Relaxed surfaces of Nb7Sn7Co6Au6Hg2 (Amm2)

Miller indices refer to the conventional cell with roughly a = 4.2 Å, b = 4.2 Å, c = 57.1 Å. A slab's termination, or an adsorbate's site, needn't be the most stable one. Unless it was free, the lattice is the bulk crystal's, which may come from another functional.

A (001) slab (6 Au, 6 Co, 2 Hg, 7 Nb and 7 Sn atoms), relaxed in RPBE with the first 20 atoms held:
28
Lattice="4.2511 0 0 0 4.2549 0 0 0 41.5564" pbc="T T F"
Sn 0 0 11.732
Nb 2.126 2.127 11.769
Co 0 2.127 13.278
Nb 0 0 14.767
Sn 2.126 2.127 14.77
Co 2.126 0 16.271
Sn 0 0 17.768
Nb 2.126 2.127 17.768
Co 0 2.127 19.268
Nb 0 0 20.769
Sn 2.126 2.127 20.769
Co 2.126 0 22.27
Sn 0 0 23.772
Nb 2.126 2.127 23.769
Co 0 2.127 25.266
Nb 0 0 26.772
Sn 2.126 2.127 26.769
Co 2.126 0 28.261
Sn 0 0 29.807
Nb 2.126 2.127 29.77
Hg 0 0 7.021
Au 2.126 2.127 7.629
Au 0 2.127 9.53
Au 2.126 0 9.799
Au 0 2.127 31.735
Au 2.126 0 32.01
Au 2.126 2.127 33.907
Hg 0 0 34.53

A (001) slab with O added as an adsorbate (12 Au, 12 Co, 4 Hg, 14 Nb, 1 O and 14 Sn atoms), relaxed in RPBE with the first 48 atoms held:
57
Lattice="4.2511 4.2549 0 -4.2511 4.2549 0 0 0 41.5564" pbc="T T F"
Hg 0 0 5.771
Hg 0 4.255 5.771
Au -2.126 2.127 6.379
Au 2.126 2.127 6.379
Au 0 2.127 8.28
Au 0 6.382 8.28
Au -2.126 4.255 8.549
Au 2.126 4.255 8.549
Sn 0 0 10.482
Nb -2.126 2.127 10.519
Nb 2.126 2.127 10.519
Sn 0 4.255 10.482
Co 0 2.127 12.028
Co 0 6.382 12.028
Nb 0 0 13.517
Sn -2.126 2.127 13.52
Sn 2.126 2.127 13.52
Nb 0 4.255 13.517
Co -2.126 4.255 15.021
Co 2.126 4.255 15.021
Sn 0 0 16.518
Nb -2.126 2.127 16.518
Nb 2.126 2.127 16.518
Sn 0 4.255 16.518
Co 0 2.127 18.018
Co 0 6.382 18.018
Nb 0 0 19.519
Sn -2.126 2.127 19.519
Sn 2.126 2.127 19.519
Nb 0 4.255 19.519
Co -2.126 4.255 21.02
Co 2.126 4.255 21.02
Sn 0 0 22.522
Nb -2.126 2.127 22.519
Nb 2.126 2.127 22.519
Sn 0 4.255 22.522
Co 0 2.127 24.016
Co 0 6.382 24.016
Nb 0 0 25.522
Sn -2.126 2.127 25.519
Sn 2.126 2.127 25.519
Nb 0 4.255 25.522
Co -2.126 4.255 27.011
Co 2.126 4.255 27.011
Nb -2.126 2.127 28.52
Nb 2.126 2.127 28.52
Sn 0 0 28.557
Sn 0 4.255 28.557
Au 0.059 6.382 30.415
Au -0.045 2.127 30.463
Au 2.13 4.189 30.897
Au -2.121 4.321 30.897
Au 1.697 6.382 32.712
Au -1.349 6.382 32.813
Hg 0.426 3.952 33.441
Hg -3.825 4.558 33.441
O -0.726 2.127 33.971

A (001) slab with O added as an adsorbate (12 Au, 12 Co, 4 Hg, 14 Nb, 1 O and 14 Sn atoms), relaxed in RPBE with the first 48 atoms held:
57
Lattice="4.2511 4.2549 0 -4.2511 4.2549 0 0 0 41.5564" pbc="T T F"
Hg 0 0 5.771
Hg 0 4.255 5.771
Au -2.126 2.127 6.379
Au 2.126 2.127 6.379
Au 0 2.127 8.28
Au 0 6.382 8.28
Au -2.126 4.255 8.549
Au 2.126 4.255 8.549
Sn 0 0 10.482
Nb -2.126 2.127 10.519
Nb 2.126 2.127 10.519
Sn 0 4.255 10.482
Co 0 2.127 12.028
Co 0 6.382 12.028
Nb 0 0 13.517
Sn -2.126 2.127 13.52
Sn 2.126 2.127 13.52
Nb 0 4.255 13.517
Co -2.126 4.255 15.021
Co 2.126 4.255 15.021
Sn 0 0 16.518
Nb -2.126 2.127 16.518
Nb 2.126 2.127 16.518
Sn 0 4.255 16.518
Co 0 2.127 18.018
Co 0 6.382 18.018
Nb 0 0 19.519
Sn -2.126 2.127 19.519
Sn 2.126 2.127 19.519
Nb 0 4.255 19.519
Co -2.126 4.255 21.02
Co 2.126 4.255 21.02
Sn 0 0 22.522
Nb -2.126 2.127 22.519
Nb 2.126 2.127 22.519
Sn 0 4.255 22.522
Co 0 2.127 24.016
Co 0 6.382 24.016
Nb 0 0 25.522
Sn -2.126 2.127 25.519
Sn 2.126 2.127 25.519
Nb 0 4.255 25.522
Co -2.126 4.255 27.011
Co 2.126 4.255 27.011
Nb -2.126 2.127 28.52
Nb 2.126 2.127 28.52
Sn 0 0 28.557
Sn 0 4.255 28.557
Au -0.033 2.122 30.499
Au -0.033 6.388 30.499
Au -2.136 4.255 30.609
Au 2.077 4.255 30.991
Au -2.228 2.293 32.622
Au -2.228 6.216 32.622
Hg 0.405 4.255 33.518
Hg 3.949 4.255 33.48
O -1.842 4.255 33.741

A (001) slab with O2H added as an adsorbate (12 Au, 12 Co, 1 H, 4 Hg, 14 Nb, 2 O and 14 Sn atoms), relaxed in RPBE with the first 48 atoms held:
59
Lattice="4.2511 4.2549 0 -4.2511 4.2549 0 0 0 41.5564" pbc="T T F"
Hg 0 0 5.771
Hg 0 4.255 5.771
Au -2.126 2.127 6.379
Au 2.126 2.127 6.379
Au 0 2.127 8.28
Au 0 6.382 8.28
Au -2.126 4.255 8.549
Au 2.126 4.255 8.549
Sn 0 0 10.482
Nb -2.126 2.127 10.519
Nb 2.126 2.127 10.519
Sn 0 4.255 10.482
Co 0 2.127 12.028
Co 0 6.382 12.028
Nb 0 0 13.517
Sn -2.126 2.127 13.52
Sn 2.126 2.127 13.52
Nb 0 4.255 13.517
Co -2.126 4.255 15.021
Co 2.126 4.255 15.021
Sn 0 0 16.518
Nb -2.126 2.127 16.518
Nb 2.126 2.127 16.518
Sn 0 4.255 16.518
Co 0 2.127 18.018
Co 0 6.382 18.018
Nb 0 0 19.519
Sn -2.126 2.127 19.519
Sn 2.126 2.127 19.519
Nb 0 4.255 19.519
Co -2.126 4.255 21.02
Co 2.126 4.255 21.02
Sn 0 0 22.522
Nb -2.126 2.127 22.519
Nb 2.126 2.127 22.519
Sn 0 4.255 22.522
Co 0 2.127 24.016
Co 0 6.382 24.016
Nb 0 0 25.522
Sn -2.126 2.127 25.519
Sn 2.126 2.127 25.519
Nb 0 4.255 25.522
Co -2.126 4.255 27.011
Co 2.126 4.255 27.011
Nb -2.126 2.127 28.52
Nb 2.126 2.127 28.52
Sn 0 0 28.557
Sn 0 4.255 28.557
Au 0.042 2.123 30.456
Au -0.048 6.387 30.504
Au -2.102 4.16 30.783
Au 2.126 4.355 30.784
Au 1.953 2.129 32.507
Au -1.708 2.129 32.776
Hg -3.882 4.138 33.413
Hg 0.434 4.328 33.521
O -0.909 6.333 34.357
O -1.57 6.531 35.659
H -1.986 5.657 35.799

A (001) slab (12 Au, 12 Co, 4 Hg, 14 Nb and 14 Sn atoms), relaxed in RPBE with the first 48 atoms held:
56
Lattice="4.2511 4.2549 0 -4.2511 4.2549 0 0 0 41.5564" pbc="T T F"
Hg 0 0 5.771
Hg 0 4.255 5.771
Au -2.126 2.127 6.379
Au 2.126 2.127 6.379
Au 0 2.127 8.28
Au 0 6.382 8.28
Au -2.126 4.255 8.549
Au 2.126 4.255 8.549
Sn 0 0 10.482
Nb -2.126 2.127 10.519
Nb 2.126 2.127 10.519
Sn 0 4.255 10.482
Co 0 2.127 12.028
Co 0 6.382 12.028
Nb 0 0 13.517
Sn -2.126 2.127 13.52
Sn 2.126 2.127 13.52
Nb 0 4.255 13.517
Co -2.126 4.255 15.021
Co 2.126 4.255 15.021
Sn 0 0 16.518
Nb -2.126 2.127 16.518
Nb 2.126 2.127 16.518
Sn 0 4.255 16.518
Co 0 2.127 18.018
Co 0 6.382 18.018
Nb 0 0 19.519
Sn -2.126 2.127 19.519
Sn 2.126 2.127 19.519
Nb 0 4.255 19.519
Co -2.126 4.255 21.02
Co 2.126 4.255 21.02
Sn 0 0 22.522
Nb -2.126 2.127 22.519
Nb 2.126 2.127 22.519
Sn 0 4.255 22.522
Co 0 2.127 24.016
Co 0 6.382 24.016
Nb 0 0 25.522
Sn -2.126 2.127 25.519
Sn 2.126 2.127 25.519
Nb 0 4.255 25.522
Co -2.126 4.255 27.011
Co 2.126 4.255 27.011
Nb -2.126 2.127 28.52
Nb 2.126 2.127 28.52
Sn 0 0 28.557
Sn 0 4.255 28.557
Au 0.003 2.126 30.498
Au 0.002 6.381 30.496
Au -2.126 4.254 30.766
Au 2.126 4.254 30.761
Au -2.111 2.122 32.655
Au -2.092 6.383 32.657
Hg 0.021 4.236 33.279
Hg -4.224 4.264 33.266
